Relaxed crystal structures

MgSc2Te4 (P-3m1), relaxed in r2SCAN+rVV10:
{"group": "P-3m1", "cell": {"a": 4.153, "c": 13.538}, "sites": [["Mg", "1a", 0, 0, 0], ["Sc", "2c", 0, 0, 0.2665], ["Te", "2d", "1/3", "2/3", 0.126], ["Te", "2d", "2/3", "1/3", 0.3777]]}

Mg2Sc2Te5 (P63/mmc), relaxed in r2SCAN:
{"group": "P6_3/mmc", "cell": {"a": 4.186, "c": 34.448}, "sites": [["Mg", "4e", 0, 0, 0.2999], ["Sc", "4e", 0, 0, 0.405], ["Te", "2c", "1/3", "2/3", 0.25], ["Te", "4f", "2/3", "1/3", 0.3495], ["Te", "4f", "1/3", "2/3", 0.4483]]}

Sc2Ge2Te5 (P-3m1), relaxed in r2SCAN+rVV10:
{"group": "P-3m1", "cell": {"a": 4.167, "c": 17.057}, "sites": [["Te", "1a", 0, 0, 0], ["Ge", "2d", "1/3", "2/3", 0.0999], ["Te", "2d", "2/3", "1/3", 0.2029], ["Sc", "2c", 0, 0, 0.3148], ["Te", "2d", "1/3", "2/3", 0.4027]]}

CaY2HfTe6 (P-31m), relaxed in r2SCAN+rVV10:
{"group": "P-31m", "cell": {"a": 7.367, "c": 14.174}, "sites": [["Ca", "2c", "1/3", "2/3", 0], ["Y", "4h", "1/3", "2/3", 0.2703], ["Hf", "2e", 0, 0, 0.2693], ["Te", "6k", 0.3203, 0, 0.1368], ["Te", "6k", 0.6875, 0, 0.3841]]}

MgSc2HfTe6 (Fdd2), relaxed in r2SCAN+rVV10:
{"group": "Fdd2", "cell": {"a": 8.182, "b": 11.602, "c": 24.935}, "sites": [["Hf", "8a", 0, 0, 0], ["Mg", "8a", 0, 0, 0.172], ["Sc", "8a", 0, 0, 0.332], ["Sc", "8a", 0, 0, 0.4996], ["Te", "16b", 0.2474, 0.0002, 0.0816], ["Te", "16b", 0.2577, 0.0024, 0.2521], ["Te", "16b", 0.251, -0.0019, 0.4175]]}
